Relaxed point defects in GaAlP2 (P-4m2)

Each is one defect in a periodic cell, named by the atoms that it adds and removes. Nearby atoms may have rearranged, and its site needn't be the most stable one. Unless it was free, the lattice is the bulk crystal's, which may come from another functional.

One interstitial Al atom (Al13Ga12P24, charge +3), relaxed in r2SCAN:
49
Lattice="-3.8671 -7.7342 -5.4644 3.8671 -7.7342 5.4644 -7.7342 3.8671 5.4644" pbc="T T T"
Al -3.85 -7.738 -2.752
Al -5.884 -5.704 -2.748
P -1.925 -11.641 -1.37
P -5.772 -7.735 -1.405
P -1.916 -7.737 -1.402
P -5.784 -3.842 -1.365
P -1.931 -3.832 -1.367
Ga -7.716 -3.854 -0.015
Ga -3.862 -3.871 -0.006
Ga -3.847 -7.739 0.131
P -7.67 -5.796 1.332
P -7.686 -1.927 1.33
P -3.871 -1.932 1.326
P 0.018 -13.544 1.377
P -3.845 -9.699 1.368
P 0.008 -9.679 1.369
P -3.838 -5.779 1.371
P 0.017 -5.799 1.364
P 0.029 -1.925 1.372
Al -5.782 -9.667 2.714
Al -1.922 -9.656 2.735
Al -9.543 -5.892 2.719
Al -5.766 -5.816 2.733
Al -1.913 -5.814 2.733
Al -2.012 -2.033 2.717
Al -5.779 -1.94 2.713
Al -9.547 -1.843 2.714
P -5.75 -11.604 4.059
P -5.761 -7.751 4.081
P -1.913 -7.734 4.079
P 1.923 -7.739 4.064
P -5.776 -3.871 4.063
P -1.923 -3.895 4.097
P -5.775 0.013 4.057
Ga -3.829 -7.721 5.447
Ga 0.005 -7.734 5.439
Ga -7.699 -7.636 5.369
Ga -3.859 -3.884 5.45
Ga 0.003 -3.867 5.45
Ga -7.708 -0.104 5.371
Ga -7.597 -3.875 5.521
Ga -3.951 -0.015 5.523
P -3.851 -5.803 6.808
P -0.007 -5.804 6.787
P -3.836 -1.952 6.81
Al -5.763 -5.793 8.164
Al -1.925 -5.789 8.156
Al -5.763 -1.948 8.169
Ga -3.843 -3.865 10.764

Al in place of one P atom (Al13Ga12P23, charge -1, atomic moments summing to 0.4 μB), loosely relaxed in r2SCAN:
48
Lattice="-3.8671 -7.7342 -5.4644 3.8671 -7.7342 5.4644 -7.7342 3.8671 5.4644" pbc="T T T"
Al -1.937 -9.638 -2.733
Al -5.874 -5.874 -2.646
Al -1.864 -5.74 -2.633
P -1.929 -11.587 -1.414
P -5.82 -3.872 -1.352
P -5.836 -7.79 -1.297
P -1.9 -7.729 -1.343
P -1.888 -3.81 -1.311
Ga -3.833 -11.613 -0.009
Ga -3.85 -7.734 0
Ga 0.012 -7.735 0.02
Ga -7.755 -3.84 0.011
Ga -3.859 -3.85 -0.01
Ga 0.02 -3.842 0.043
P -0.006 -9.687 1.318
P -3.848 -5.782 1.347
Al 0.011 -13.525 1.364
P -3.854 -9.681 1.358
P -7.737 -5.787 1.371
P 0.005 -5.796 1.372
P -7.709 -1.912 1.388
P -3.849 -1.926 1.378
P 0.009 -1.913 1.372
Al -5.785 -9.674 2.723
Al -1.917 -9.699 2.712
Al 1.901 -9.704 2.685
Al -5.776 -5.764 2.694
Al -1.927 -5.811 2.73
Al 1.919 -5.807 2.738
Al -5.779 -1.914 2.736
Al -1.914 -1.94 2.74
P 1.87 -7.78 4.016
P -5.746 -7.693 4.006
P -5.818 -11.604 4.082
P -1.935 -7.758 4.077
P -5.795 -3.855 4.09
P -1.923 -3.884 4.097
P -5.8 0.015 4.107
Ga 3.767 -7.751 5.391
Ga -7.664 -7.737 5.365
Ga -3.868 -7.742 5.445
Ga -0.002 -7.744 5.45
Ga -3.864 -3.873 5.461
Ga -3.89 -0.021 5.511
P -3.879 -5.813 6.819
P -0.022 -5.818 6.825
P -3.877 -1.959 6.857
Al -1.944 -5.794 8.184

P in place of one Al atom (Al23Ga24P49, charge +2), relaxed in r2SCAN:
96
Lattice="7.7342 0 -10.9288 3.8671 11.6013 -5.4644 7.7342 3.8671 10.9288" pbc="T T T"
P 13.535 11.705 -12.362
P 9.664 7.738 -12.303
P 9.649 11.59 -12.296
Ga 11.599 7.762 -10.954
Ga 7.765 3.914 -10.939
Ga 11.548 11.642 -10.925
P 7.725 5.819 -9.566
P 11.617 5.831 -9.571
P 7.736 9.668 -9.563
P 11.607 9.696 -9.581
P 7.838 1.935 -9.497
P 15.475 13.541 -9.533
Al 9.672 5.799 -8.258
P 9.667 1.934 -8.199
Al 9.661 9.664 -8.202
Al 13.529 9.684 -8.201
Al 13.532 13.535 -8.175
Al 5.805 1.932 -8.143
P 9.666 3.77 -6.894
P 5.797 11.597 -6.851
P 5.781 3.876 -6.829
P 5.795 7.728 -6.838
P 9.674 7.7 -6.846
P 13.537 7.743 -6.847
P 9.645 11.601 -6.807
P 13.52 11.604 -6.823
Ga 7.681 3.828 -5.458
Ga 11.653 3.828 -5.461
Ga 7.732 7.707 -5.49
Ga 11.609 7.725 -5.478
Ga 7.693 11.543 -5.473
Ga 3.903 11.551 -5.469
Ga 11.591 11.589 -5.451
Ga 15.46 11.6 -5.463
P 3.858 1.936 -4.101
P 7.723 1.935 -4.069
P 3.869 5.801 -4.096
P 7.742 5.778 -4.113
P 11.592 5.782 -4.119
P 3.853 9.649 -4.098
P 7.744 9.638 -4.104
P 11.606 9.648 -4.094
P 15.466 9.67 -4.096
P 11.557 13.535 -4.099
P 15.444 13.531 -4.093
Al 5.799 9.666 -2.79
Al 5.77 1.931 -2.717
Al 5.794 5.798 -2.735
Al 9.669 5.782 -2.737
Al 13.54 5.787 -2.743
Al 9.679 9.646 -2.735
Al 13.544 9.654 -2.725
Al 17.399 9.681 -2.746
Al 9.661 13.53 -2.685
Al 13.507 13.534 -2.73
Al 17.38 13.528 -2.74
P 1.931 3.87 -1.385
P 9.666 3.865 -1.353
P 9.68 7.718 -1.374
P 13.546 7.708 -1.352
P 5.81 7.765 -1.38
P 9.683 11.587 -1.373
P 13.531 11.597 -1.375
P 5.781 3.861 -1.341
P 13.548 3.882 -1.339
Ga 3.826 3.919 -0.007
Ga 7.728 3.875 0.011
Ga 11.603 3.863 0.016
Ga 7.745 7.743 -0.013
Ga 11.608 7.734 0.006
Ga 7.786 11.643 0.005
Ga 11.617 11.598 0.007
Ga 15.464 11.618 -0.018
P 7.712 9.691 1.34
P 3.762 1.931 1.426
P 7.75 5.818 1.363
P 11.644 5.804 1.374
P 11.597 9.669 1.369
P 11.605 13.534 1.368
Al 5.819 5.813 2.724
Al 9.688 5.806 2.73
Al 9.656 9.678 2.718
Al 13.525 9.67 2.727
Al 13.538 13.518 2.72
Al 9.694 13.54 2.756
P 5.816 3.876 4.089
P 9.663 3.871 4.09
P 9.656 7.742 4.083
P 9.658 11.6 4.095
Ga 11.594 11.582 5.448
Ga 7.749 3.867 5.471
Ga 11.58 3.866 5.47
Ga 7.731 7.742 5.458
Ga 11.573 7.739 5.466
P 7.733 5.806 6.824
Al 9.661 5.8 8.181

P in place of one Ga atom (Al24Ga23P49, charge +2), relaxed in r2SCAN:
96
Lattice="7.7342 0 -10.9288 3.8671 11.6013 -5.4644 7.7342 3.8671 10.9288" pbc="T T T"
P 9.681 7.762 -12.316
P 9.661 11.602 -12.273
P 13.537 11.609 -12.265
Ga 11.601 7.742 -10.932
Ga 11.596 11.599 -10.903
P 7.732 1.842 -9.64
P 7.739 5.777 -9.566
P 11.601 5.81 -9.568
P 11.591 9.664 -9.556
P 7.716 9.676 -9.533
P 15.481 13.559 -9.537
Al 9.706 1.892 -8.197
Al 9.675 5.787 -8.203
Al 9.664 9.655 -8.185
Al 13.524 9.661 -8.193
Al 13.534 13.528 -8.192
P 9.645 3.84 -6.858
P 5.816 3.841 -6.848
P 5.814 7.714 -6.839
P 9.674 7.716 -6.831
P 13.531 7.726 -6.835
P 5.701 11.598 -6.761
P 9.622 11.597 -6.832
P 13.515 11.599 -6.834
Ga 7.736 3.858 -5.463
Ga 11.597 3.857 -5.483
Ga 7.749 7.715 -5.467
Ga 11.611 7.722 -5.457
Ga 11.579 11.595 -5.465
Ga 15.439 11.589 -5.465
P 19.332 15.466 -5.466
Ga 7.742 11.6 -5.402
P 3.869 9.763 -4.172
P 3.846 1.928 -4.068
P 7.73 1.937 -4.089
P 3.875 5.829 -4.102
P 7.739 5.793 -4.099
P 11.615 5.773 -4.083
P 7.742 9.652 -4.098
P 11.592 9.663 -4.101
P 15.463 9.666 -4.094
P 11.599 13.536 -4.11
P 15.454 13.526 -4.097
Al 5.796 1.933 -2.726
Al 5.811 5.809 -2.738
Al 9.673 5.796 -2.736
Al 13.566 5.834 -2.745
Al 5.843 9.714 -2.726
Al 9.677 9.666 -2.724
Al 13.524 9.679 -2.746
Al 17.399 9.689 -2.749
Al 13.515 13.532 -2.73
Al 17.358 13.576 -2.731
P 1.952 3.884 -1.376
P 5.815 3.873 -1.378
P 9.703 3.865 -1.372
P 9.659 7.728 -1.377
P 13.516 7.74 -1.374
P 5.776 7.76 -1.4
P 9.663 11.607 -1.372
P 13.53 11.601 -1.371
P 13.63 3.867 -1.293
Ga 15.469 7.756 -0.071
Ga 3.89 3.886 -0.006
Ga 7.751 3.873 -0.001
Ga 11.58 7.749 -0.006
Ga 7.723 7.751 -0.018
Ga 7.757 11.605 0.025
Ga 11.597 11.588 -0.016
Ga 15.459 11.605 -0.01
Ga 11.584 3.87 0.06
P 7.73 5.815 1.349
P 11.596 13.536 1.346
P 3.876 1.952 1.364
P 11.591 5.819 1.367
P 7.721 9.669 1.371
P 11.597 9.672 1.367
Al 5.815 1.937 2.731
Al 5.803 5.802 2.72
Al 9.648 5.808 2.73
Al 13.492 5.761 2.736
Al 13.53 9.644 2.717
Al 9.659 9.654 2.719
Al 9.701 13.497 2.724
Al 13.491 13.487 2.724
P 5.793 3.87 4.088
P 9.663 3.869 4.089
P 9.665 7.736 4.095
P 9.642 11.593 4.094
Ga 7.727 3.868 5.441
Ga 7.728 7.749 5.449
Ga 11.597 11.58 5.393
Ga 11.577 3.868 5.475
Ga 11.593 7.731 5.456
P 7.73 5.804 6.81
Al 9.623 5.842 8.189

Ga in place of one P atom (Al24Ga25P47, charge -2), relaxed in r2SCAN:
96
Lattice="7.7342 0 -10.9288 3.8671 11.6013 -5.4644 7.7342 3.8671 10.9288" pbc="T T T"
Al 9.69 9.677 -13.671
P 9.667 7.74 -12.306
P 9.632 11.587 -12.272
P 13.565 11.586 -12.284
Ga 11.601 11.598 -10.961
Ga 7.73 0.053 -10.905
Ga 7.738 3.82 -10.908
Ga 7.743 7.743 -10.923
Ga 11.597 7.73 -10.937
Ga 7.731 11.586 -10.908
P 7.733 5.826 -9.587
P 11.585 5.796 -9.567
P 7.731 9.661 -9.554
P 11.603 9.667 -9.563
P 15.465 13.521 -9.577
Ga 7.73 1.94 -9.515
Al 9.689 1.933 -8.194
Al 5.816 5.781 -8.208
Al 9.645 5.785 -8.206
Al 5.808 9.66 -8.199
Al 9.668 9.668 -8.2
Al 13.536 9.662 -8.201
P 5.805 11.578 -6.861
P 5.767 3.869 -6.814
P 9.703 3.874 -6.811
P 5.799 7.72 -6.843
P 9.667 7.731 -6.839
P 13.527 7.729 -6.837
P 9.666 11.608 -6.842
P 13.533 11.604 -6.845
Ga 7.733 3.863 -5.497
Ga 3.874 7.726 -5.461
Ga 7.727 7.738 -5.473
Ga 11.593 7.735 -5.464
Ga 7.716 11.619 -5.474
Ga 11.595 11.613 -5.479
Ga 15.473 11.604 -5.475
Ga 3.869 3.876 -5.446
Ga 11.602 3.886 -5.447
P 3.861 1.932 -4.1
P 7.731 1.932 -4.112
P 3.867 5.811 -4.097
P 7.734 5.8 -4.106
P 11.614 5.818 -4.077
P 3.869 9.647 -4.124
P 7.729 9.675 -4.103
P 11.589 9.684 -4.114
P 15.464 9.678 -4.1
P 11.634 13.541 -4.1
P 15.484 13.541 -4.106
Al 9.666 1.933 -2.754
Al 1.939 1.932 -2.718
Al 5.798 1.933 -2.749
Al 1.944 5.808 -2.741
Al 5.802 5.799 -2.74
Al 9.665 5.8 -2.739
Al 13.541 5.807 -2.709
Al 5.783 9.675 -2.747
Al 9.66 9.671 -2.741
Al 13.518 9.673 -2.746
Al 9.696 13.534 -2.745
Al 13.56 13.542 -2.736
P 13.526 3.84 -1.404
P 1.94 3.894 -1.403
P 5.803 3.864 -1.376
P 9.665 3.862 -1.38
P 5.802 7.734 -1.376
P 9.662 7.735 -1.377
P 13.528 7.767 -1.397
P 9.67 11.599 -1.371
P 13.539 11.609 -1.377
Ga 3.849 3.852 -0.015
Ga 7.734 3.868 -0.009
Ga 11.616 3.88 -0.016
Ga 7.73 7.728 -0.005
Ga 11.614 7.722 -0.014
Ga 7.731 11.57 0.005
Ga 11.607 11.595 -0.005
P 3.916 1.938 1.376
P 7.704 5.798 1.369
P 11.552 5.801 1.368
P 7.748 9.646 1.386
P 11.605 9.661 1.364
P 11.601 13.529 1.365
Al 5.775 5.79 2.728
Al 9.643 5.798 2.721
Al 13.509 5.791 2.737
Al 9.681 9.65 2.74
Al 9.653 13.528 2.717
P 5.801 3.863 4.099
P 9.664 3.871 4.1
P 9.664 7.724 4.106
P 9.671 11.593 4.088
Ga 7.733 3.867 5.47
Ga 7.729 7.736 5.469
P 7.736 5.805 6.837
